Relaxed point defects in La4Ti3O12 (R-3)

Each is one defect in a periodic cell, named by the atoms that it adds and removes. Nearby atoms may have rearranged, and its site needn't be the most stable one. Unless it was free, the lattice is the bulk crystal's, which may come from another functional.

One interstitial Co atom (CoLa16O48Ti12, charge +3), loosely relaxed in r2SCAN:
77
Lattice="-5.5623 -3.2114 8.7376 0 6.4228 8.7376 -5.5623 3.2114 -8.7376" pbc="T T T"
La -5.563 3.212 -5.232
O -4.367 2.134 -3.238
O -7.091 2.71 -3.238
O -5.229 4.788 -3.232
Ti -8.346 1.614 -2.398
Ti -2.787 1.605 -2.399
Ti -5.557 6.424 -2.397
La -5.565 3.214 -1.315
O -4.049 0.511 -1.114
O -9.595 0.588 -1.066
O -1.271 1.043 -1.064
O -6.808 1.087 -1.06
O -3.1 3.216 -1.079
O -8.669 3.267 -1.131
O -6.792 5.361 -1.066
O -3.984 5.89 -1.103
O -5.826 8.032 -1.081
Ti -5.563 0.002 0
Ti -2.781 4.817 -0.001
O -7.12 3.673 1.034
O -4.367 4.32 1.048
O -5.193 1.61 1.057
La -8.41 1.549 1.194
La -2.705 1.575 1.197
La -5.57 6.498 1.193
Ti -5.564 3.209 2.004
O -3.131 0.043 3.183
O -8.685 0.055 3.203
O -1.272 2.091 3.209
O -9.52 2.69 3.187
O -4.038 6.9 3.188
O -6.734 7.492 3.207
O -6.692 2.137 3.276
O -4.068 2.769 3.275
O -5.933 4.72 3.271
La -5.543 -0.051 3.524
La -8.397 4.828 3.52
La -2.751 4.858 3.519
Co -5.562 3.21 4.368
La -8.376 1.561 5.217
La -2.727 1.6 5.22
La -5.583 6.471 5.216
O -4.392 -1.07 5.53
O -7.089 -0.479 5.549
O -5.192 1.699 5.466
O -7.056 3.649 5.46
O -9.851 4.332 5.529
O -4.433 4.283 5.459
O -2.443 6.368 5.534
O -1.604 3.735 5.55
O -7.993 6.38 5.554
Ti -5.563 3.218 6.733
La -5.558 -0.077 7.543
La -8.421 4.854 7.543
La -2.719 4.871 7.542
O -6.76 2.103 7.687
O -4.006 2.748 7.704
O -5.934 4.812 7.678
Ti -5.562 -3.209 8.738
Ti -2.783 1.607 8.736
O -5.3 -1.607 9.82
O -7.143 0.535 9.843
O -4.331 1.064 9.805
O -8.028 3.207 9.816
O -4.318 5.337 9.796
O -9.857 5.378 9.802
O -1.529 5.836 9.804
O -7.079 5.909 9.85
O -2.456 3.158 9.867
La -5.562 3.211 10.052
Ti -5.568 0.002 11.134
Ti -8.339 4.819 11.136
Ti -2.78 4.809 11.135
O -5.896 1.637 11.97
O -4.036 3.714 11.975
O -6.76 4.287 11.975
La -5.564 3.21 13.973

One interstitial Co atom (CoLa16O48Ti12, charge -1), loosely relaxed in r2SCAN:
77
Lattice="-5.5623 -3.2114 8.7376 0 6.4228 8.7376 -5.5623 3.2114 -8.7376" pbc="T T T"
La -5.52 3.177 -5.226
O -4.367 2.059 -3.197
O -7.024 2.603 -3.206
O -5.2 4.751 -3.209
Ti -8.324 1.573 -2.354
Ti -2.771 1.582 -2.366
Ti -5.523 6.415 -2.392
La -5.516 3.185 -1.205
O -3.933 5.918 -1.168
O -9.607 0.49 -1.122
O -8.656 3.209 -1.136
O -3.043 3.223 -1.146
O -6.767 5.312 -1.068
O -5.873 7.989 -1.058
O -3.999 0.531 -1.02
O -6.825 1.077 -0.99
O -1.213 1.092 -1.04
Ti -8.331 4.779 0
Ti -2.8 4.797 0.009
Ti -5.569 9.599 0.002
O -4.496 4.285 0.827
O -7.171 3.665 1.055
La -8.336 1.543 1.222
O -5.221 1.515 1.182
La -2.751 1.576 1.191
La -5.575 6.409 1.198
Ti -5.584 3.189 2.332
O -3.763 3.056 2.858
O -6.921 2.048 3.148
O -6.005 4.868 3.135
O -8.706 -0.007 3.228
O -3.118 0.013 3.164
O -1.206 2.029 3.205
O -9.542 2.673 3.216
O -4.041 6.902 3.246
O -6.731 7.527 3.182
La -5.564 0.012 3.516
La -8.366 4.764 3.519
La -2.637 4.909 3.601
Co -4.495 2.608 4.492
La -8.272 1.565 5.213
La -5.594 6.406 5.16
La -2.627 1.485 5.289
O -4.335 -1.075 5.528
O -7.085 -0.61 5.49
O -5.555 1.488 5.535
O -9.913 4.391 5.521
O -4.349 4.387 5.451
O -7.984 6.368 5.54
O -7.233 3.718 5.558
O -1.569 3.703 5.557
O -2.364 6.343 5.616
Ti -5.602 3.216 6.423
La -8.34 4.801 7.523
La -2.779 4.776 7.525
La -5.567 0.003 7.552
O -4.005 2.652 7.606
O -5.875 4.862 7.626
O -6.769 2.175 7.769
Ti -5.548 6.393 8.754
O -5.229 -1.66 9.834
O -7.124 0.495 9.801
O -4.362 1.029 9.756
O -2.476 3.153 9.82
O -9.884 5.335 9.829
O -4.329 5.261 9.8
O -1.556 5.842 9.781
O -8.093 3.138 9.879
O -7.094 5.817 9.852
La -5.58 3.168 9.952
Ti -5.556 -0.047 11.107
Ti -8.344 4.779 11.135
Ti -2.791 4.794 11.118
O -5.838 1.608 11.925
O -4.014 3.667 11.965
O -6.775 4.198 11.958
La -5.515 3.266 13.986

One interstitial Co atom (CoLa16O48Ti12, atomic moments summing to 1 μB), loosely relaxed in r2SCAN:
77
Lattice="-5.5623 -3.2114 8.7376 0 6.4228 8.7376 -5.5623 3.2114 -8.7376" pbc="T T T"
La -5.507 3.179 -5.236
O -4.362 2.074 -3.208
O -7.025 2.595 -3.222
O -5.207 4.756 -3.205
Ti -8.331 1.568 -2.367
Ti -2.776 1.577 -2.381
Ti -5.514 6.415 -2.38
O -8.654 3.243 -1.177
La -5.526 3.173 -1.203
O -3.933 5.92 -1.158
O -9.594 0.506 -1.096
O -1.213 1.069 -1.056
O -3.048 3.219 -1.135
O -6.778 5.318 -1.074
O -5.861 7.997 -1.058
O -3.996 0.524 -1.049
O -6.838 1.063 -1.012
Ti -8.35 4.796 -0.004
Ti -2.797 4.793 0.014
Ti -5.563 9.611 0.003
O -4.496 4.305 0.844
O -7.173 3.65 1.036
O -5.229 1.551 1.091
La -8.329 1.531 1.221
La -2.752 1.56 1.177
La -5.579 6.437 1.185
Ti -5.618 3.244 2.258
O -3.819 2.945 2.853
O -6.012 4.87 3.12
O -8.677 -0.003 3.226
O -3.168 0.032 3.185
O -6.787 2.021 3.158
O -1.2 2.027 3.22
O -9.509 2.672 3.202
O -4.039 6.895 3.247
O -6.736 7.533 3.187
La -5.579 -0.087 3.517
La -8.392 4.792 3.529
La -2.64 4.877 3.569
Co -4.574 2.719 4.493
La -8.286 1.564 5.223
La -5.594 6.421 5.171
La -2.55 1.486 5.335
O -4.358 -1.117 5.529
O -7.086 -0.581 5.499
O -9.905 4.375 5.52
O -4.373 4.372 5.46
O -7.99 6.357 5.533
O -5.448 1.484 5.579
O -7.235 3.688 5.567
O -1.57 3.707 5.556
O -2.382 6.342 5.584
Ti -5.626 3.221 6.472
La -5.559 -0.012 7.542
La -8.343 4.811 7.528
La -2.769 4.794 7.53
O -3.997 2.683 7.619
O -5.886 4.854 7.631
O -6.765 2.166 7.785
Ti -5.55 6.405 8.747
O -4.366 1.023 9.745
O -5.235 -1.658 9.84
O -7.144 0.487 9.827
O -2.481 3.15 9.835
O -9.874 5.341 9.839
O -4.324 5.282 9.798
O -1.551 5.841 9.793
O -8.082 3.131 9.897
O -7.078 5.819 9.86
La -5.574 3.173 9.959
Ti -5.551 -0.055 11.115
Ti -8.348 4.771 11.133
Ti -2.793 4.813 11.129
O -5.837 1.604 11.929
O -4.026 3.689 11.963
O -6.765 4.211 11.969
La -5.53 3.229 14.008

One interstitial Co atom (CoLa16O48Ti12, charge +2, atomic moments summing to 2.9 μB), loosely relaxed in r2SCAN:
77
Lattice="-5.5623 -3.2114 8.7376 0 6.4228 8.7376 -5.5623 3.2114 -8.7376" pbc="T T T"
La -5.565 3.221 -5.231
O -4.366 2.137 -3.235
O -7.086 2.703 -3.232
O -5.234 4.786 -3.223
Ti -8.346 1.605 -2.396
Ti -2.777 1.614 -2.401
Ti -5.564 6.427 -2.391
La -5.56 3.212 -1.299
O -8.678 3.305 -1.181
O -4.058 0.51 -1.138
O -9.587 0.589 -1.06
O -1.263 1.048 -1.072
O -6.821 1.085 -1.054
O -3.084 3.22 -1.09
O -6.782 5.373 -1.051
O -3.958 5.893 -1.132
O -5.825 8.043 -1.096
Ti -5.563 0 0
Ti 0 0 0
Ti -2.782 4.817 0
O -5.183 1.613 1.028
O -7.129 3.632 0.985
O -4.392 4.314 0.995
La -8.399 1.542 1.212
La -2.72 1.585 1.213
La -5.577 6.484 1.211
Ti -5.574 3.216 2.025
O -5.978 4.803 3.15
O -8.708 0.036 3.21
O -3.136 0.045 3.194
O -6.726 2.069 3.204
O -1.248 2.086 3.22
O -9.513 2.699 3.194
O -4.005 2.769 3.194
O -4.034 6.89 3.206
O -6.733 7.535 3.214
La -5.557 -0.055 3.526
La -8.388 4.847 3.507
La -2.735 4.846 3.52
Co -5.563 3.211 4.369
La -8.391 1.576 5.218
La -2.738 1.579 5.229
La -5.571 6.479 5.212
O -4.393 -1.111 5.523
O -7.092 -0.467 5.532
O -7.121 3.654 5.543
O -1.612 3.725 5.544
O -9.877 4.337 5.517
O -4.401 4.354 5.533
O -7.991 6.379 5.543
O -2.418 6.387 5.527
O -5.148 1.619 5.588
Ti -5.552 3.207 6.712
La -5.549 -0.062 7.527
La -8.405 4.84 7.524
La -2.726 4.88 7.523
O -6.735 2.109 7.742
O -5.943 4.81 7.709
O -3.997 2.79 7.752
Ti -2.782 1.606 8.738
O -5.3 -1.62 9.834
O -4.342 1.05 9.789
O -8.042 3.203 9.827
O -4.305 5.339 9.791
O -9.863 5.374 9.81
O -1.538 5.834 9.797
O -7.168 0.531 9.87
O -2.448 3.12 9.917
O -7.068 5.912 9.876
La -5.566 3.211 10.036
Ti -5.562 -0.004 11.128
Ti -8.349 4.808 11.138
Ti -2.78 4.818 11.133
O -5.892 1.637 11.961
O -4.042 3.722 11.969
O -6.76 4.286 11.973
La -5.561 3.201 13.97

One interstitial Co atom (CoLa16O48Ti12, charge +4, atomic moments summing to 1 μB), loosely relaxed in r2SCAN:
77
Lattice="-5.5623 -3.2114 8.7376 0 6.4228 8.7376 -5.5623 3.2114 -8.7376" pbc="T T T"
La -5.566 3.213 -5.25
O -4.35 2.159 -3.249
O -7.08 2.687 -3.248
O -5.256 4.789 -3.243
Ti -8.345 1.608 -2.395
Ti -2.781 1.611 -2.398
Ti -5.561 6.424 -2.394
La -5.563 3.215 -1.331
O -8.661 3.283 -1.151
O -4.063 0.519 -1.128
O -9.605 0.6 -1.068
O -1.275 1.033 -1.067
O -3.095 3.215 -1.071
O -6.79 5.365 -1.055
O -3.984 5.874 -1.111
O -5.81 8.034 -1.086
O -6.814 1.092 -1.044
Ti -5.563 0.001 0
Ti -0.001 0.001 0
Ti -2.782 4.817 0
O -7.123 3.664 1.036
O -5.179 1.605 1.066
O -4.37 4.316 1.066
La -8.425 1.534 1.178
La -2.683 1.568 1.172
La -5.576 6.517 1.171
Ti -5.574 3.193 1.951
O -8.675 0.055 3.199
O -3.131 0.055 3.175
O -1.286 2.103 3.203
O -9.517 2.683 3.18
O -4.049 6.895 3.184
O -6.739 7.479 3.204
O -6.671 2.139 3.283
O -4.097 2.795 3.306
O -5.935 4.683 3.294
La -5.542 -0.083 3.515
La -8.432 4.838 3.517
La -2.72 4.878 3.531
Co -5.563 3.211 4.369
La -8.404 1.544 5.206
La -2.694 1.588 5.219
La -5.583 6.506 5.224
O -5.191 1.739 5.443
O -7.028 3.628 5.431
O -4.387 -1.056 5.533
O -9.838 4.32 5.534
O -4.455 4.283 5.454
O -2.451 6.368 5.538
O -7.077 -0.473 5.554
O -1.608 3.74 5.557
O -7.994 6.368 5.562
Ti -5.553 3.231 6.786
La -5.55 -0.096 7.565
La -8.443 4.857 7.566
La -2.701 4.888 7.558
O -6.757 2.106 7.671
O -4.003 2.758 7.701
O -5.947 4.818 7.672
Ti -2.783 1.606 8.737
O -5.315 -1.611 9.824
O -7.143 0.55 9.849
O -4.336 1.059 9.793
O -8.032 3.207 9.808
O -4.312 5.332 9.781
O -9.852 5.39 9.805
O -1.521 5.823 9.806
O -2.465 3.141 9.886
O -7.063 5.902 9.864
La -5.564 3.208 10.067
Ti -5.565 0 11.132
Ti -8.345 4.812 11.136
Ti -2.781 4.815 11.133
O -5.869 1.635 11.981
O -4.047 3.738 11.985
O -6.777 4.264 11.987
La -5.56 3.208 13.989

One interstitial Co atom (CoLa44O132Ti33, charge +1, atomic moments summing to 2 μB), relaxed in r2SCAN:
210
Lattice="-11.1246 -3.2114 8.7376 -2.7811 -11.2399 -8.7376 11.1246 -9.6342 0" pbc="T T T"
O 4.023 -16.566 -7.654
O 0.316 -14.458 -7.657
O -1.55 -12.32 -7.654
La 5.574 -19.272 -7.53
La 2.749 -14.48 -7.546
Ti 2.778 -17.663 -6.353
Ti 8.348 -17.662 -6.355
Ti 0.004 -12.847 -6.354
O 4.351 -14.024 -5.582
O 5.196 -20.838 -5.531
O 1.55 -18.807 -5.534
O 7.111 -18.8 -5.533
O 4.386 -18.163 -5.534
O 2.398 -16.028 -5.534
O 7.976 -16.024 -5.534
O -1.228 -13.987 -5.53
O -3.942 -13.327 -5.525
O 1.609 -13.344 -5.533
O -0.362 -11.207 -5.532
O -1.176 -8.529 -5.53
La 2.786 -20.871 -5.208
La -0.007 -16.062 -5.222
La 5.568 -16.086 -5.226
La -2.773 -11.234 -5.218
La 2.754 -11.227 -5.222
Co 5.556 -12.853 -4.371
La 0.004 -19.268 -3.525
La -2.774 -14.451 -3.532
La 2.758 -14.469 -3.518
La 8.368 -14.466 -3.514
La -5.558 -9.639 -3.523
La -0.006 -9.627 -3.517
O 1.234 -21.335 -3.208
O -2.394 -19.305 -3.216
O 3.157 -19.299 -3.208
O -4.383 -17.173 -3.224
O 1.182 -17.161 -3.208
O 6.741 -17.173 -3.207
O -1.542 -16.526 -3.214
O 4.019 -16.521 -3.209
O -5.183 -14.481 -3.221
O 0.368 -14.483 -3.206
O 5.973 -14.48 -3.154
O 3.939 -12.389 -3.159
O -7.163 -12.342 -3.21
O -1.604 -12.349 -3.205
O -4.329 -11.693 -3.213
O 1.227 -11.696 -3.207
O 6.774 -11.676 -3.165
O -2.407 -9.666 -3.203
O 3.154 -9.671 -3.204
O 1.177 -7.532 -3.21
O -1.542 -6.894 -3.205
Ti -0.001 -22.477 -2.39
Ti -2.776 -17.67 -2.396
Ti 2.786 -17.661 -2.388
Ti -5.556 -12.841 -2.394
Ti 0 -12.841 -2.387
Ti -2.78 -8.03 -2.381
Ti 2.779 -8.032 -2.385
Ti 5.564 -12.842 -2.08
La -5.561 -16.06 -1.282
La -2.774 -20.88 -1.209
La 0.005 -16.068 -1.213
La 5.57 -16.094 -1.196
La -8.337 -11.23 -1.214
La -2.78 -11.233 -1.208
La 2.741 -11.225 -1.195
La 8.379 -11.211 -1.194
La 0.003 -6.425 -1.205
O -0.324 -20.868 -1.091
O -4.013 -18.773 -1.115
O 1.554 -18.744 -1.084
O -6.792 -18.187 -1.093
O -1.227 -18.185 -1.081
O -3.103 -16.055 -1.096
O -8.692 -16.038 -1.121
O 2.46 -16.044 -1.085
O -12.35 -13.927 -1.078
O -6.791 -13.929 -1.097
O -1.215 -13.934 -1.082
O -9.566 -13.355 -1.088
O -3.983 -13.358 -1.11
O 1.572 -13.368 -1.083
O -5.883 -11.238 -1.083
O -0.322 -11.236 -1.08
O -4.013 -9.105 -1.079
O 1.543 -9.108 -1.081
O 7.103 -9.125 -1.085
O -6.792 -8.556 -1.08
O 4.337 -8.551 -1.075
O -1.233 -8.545 -1.072
O -3.113 -6.4 -1.088
O 2.455 -6.42 -1.088
O -1.236 -4.3 -1.077
O 1.553 -3.738 -1.085
O -0.314 -1.602 -1.082
O 4.371 -13.951 -1.002
O 7.122 -13.318 -1.004
O 5.197 -11.244 -1.022
Ti -5.564 -19.292 -0.036
Ti 0.007 -19.274 -0.008
Ti 2.761 -14.461 0.034
Ti -13.897 -14.449 0.003
Ti -8.361 -14.44 -0.036
Ti -2.757 -14.444 -0.034
Ti -5.562 -9.635 -0.002
Ti -0.007 -9.63 0.006
Ti 5.564 -9.61 0.033
Ti -2.761 -4.83 0.034
Ti 2.774 -4.823 -0.005
O -5.193 -17.653 1.01
O -7.117 -15.584 0.998
O -4.36 -14.948 1.015
O -2.454 -22.484 1.085
O -4.339 -20.35 1.076
O -1.543 -19.798 1.079
O 0.323 -17.669 1.08
O -1.568 -15.537 1.082
O 3.983 -15.55 1.111
O -9.884 -14.971 1.077
O 1.217 -14.972 1.08
O -8.012 -12.869 1.085
O -2.454 -12.858 1.08
O 3.102 -12.851 1.1
O -9.891 -10.726 1.07
O -4.332 -10.715 1.078
O 1.228 -10.718 1.081
O 6.792 -10.718 1.089
O -7.111 -10.166 1.077
O -1.553 -10.16 1.083
O 9.574 -10.158 1.077
O 4.015 -10.135 1.111
O -5.241 -8.032 1.081
O 0.326 -8.036 1.088
O 5.899 -8.024 1.084
O -1.559 -5.916 1.087
O 4.012 -5.902 1.074
O -4.334 -5.34 1.093
O 1.228 -5.344 1.077
O -2.431 -3.232 1.119
La -2.739 -17.68 1.193
La -11.126 -12.846 1.202
La -5.57 -12.809 1.195
La 0 -12.836 1.21
La -8.345 -8.039 1.208
La -2.787 -8.041 1.212
La 2.775 -8.026 1.208
La 0.013 -3.21 1.21
La 5.561 -12.844 1.281
Ti -5.56 -16.059 2.079
Ti 0.001 -16.064 2.385
Ti -8.343 -11.241 2.38
Ti -2.783 -11.245 2.386
Ti 2.776 -11.235 2.396
Ti -5.568 -6.43 2.392
Ti 0.001 -6.428 2.388
Ti -2.77 -1.604 2.393
O -1.227 -17.206 3.207
O -3.942 -16.525 3.161
O -5.978 -14.427 3.157
O -0.367 -14.421 3.205
O -9.581 -12.376 3.204
O -4.016 -12.389 3.204
O 1.543 -12.377 3.215
O -6.739 -11.733 3.205
O -1.18 -11.744 3.207
O 4.384 -11.732 3.223
O -8.717 -9.605 3.202
O -3.156 -9.608 3.207
O 2.396 -9.599 3.215
O -6.793 -7.579 3.212
O -1.233 -7.571 3.206
O -9.52 -6.923 3.205
O -3.96 -6.928 3.207
O 1.608 -6.918 3.205
O -5.94 -4.789 3.219
O -0.371 -4.785 3.201
O -4.009 -2.745 3.218
La 2.775 -14.453 3.53
La -2.757 -14.442 3.514
La -11.119 -9.642 3.517
La -5.564 -9.634 3.52
La -0.003 -9.638 3.524
La -2.78 -4.821 3.512
La -5.564 -12.823 5.222
La 0.007 -12.845 5.222
La -8.349 -8.038 5.216
La -2.785 -8.035 5.206
La -5.564 -3.208 5.223
O -1.608 -15.563 5.533
O -2.401 -12.878 5.531
O -4.385 -10.743 5.53
O 1.174 -10.747 5.532
O -7.11 -10.106 5.531
O -1.549 -10.099 5.532
O -10.76 -8.064 5.531
O -5.195 -8.067 5.528
O -7.181 -5.944 5.523
O -9.895 -5.284 5.529
O -4.333 -5.285 5.517
O -7.972 -3.246 5.535
Ti -5.571 -6.426 6.342
Ti -2.778 -11.242 6.35
Ti -11.126 -6.425 6.353
La -5.573 -9.633 7.527
La -8.353 -4.821 7.526
O -1.229 -11.764 7.659
O -3.116 -9.641 7.652
O -6.792 -7.507 7.657
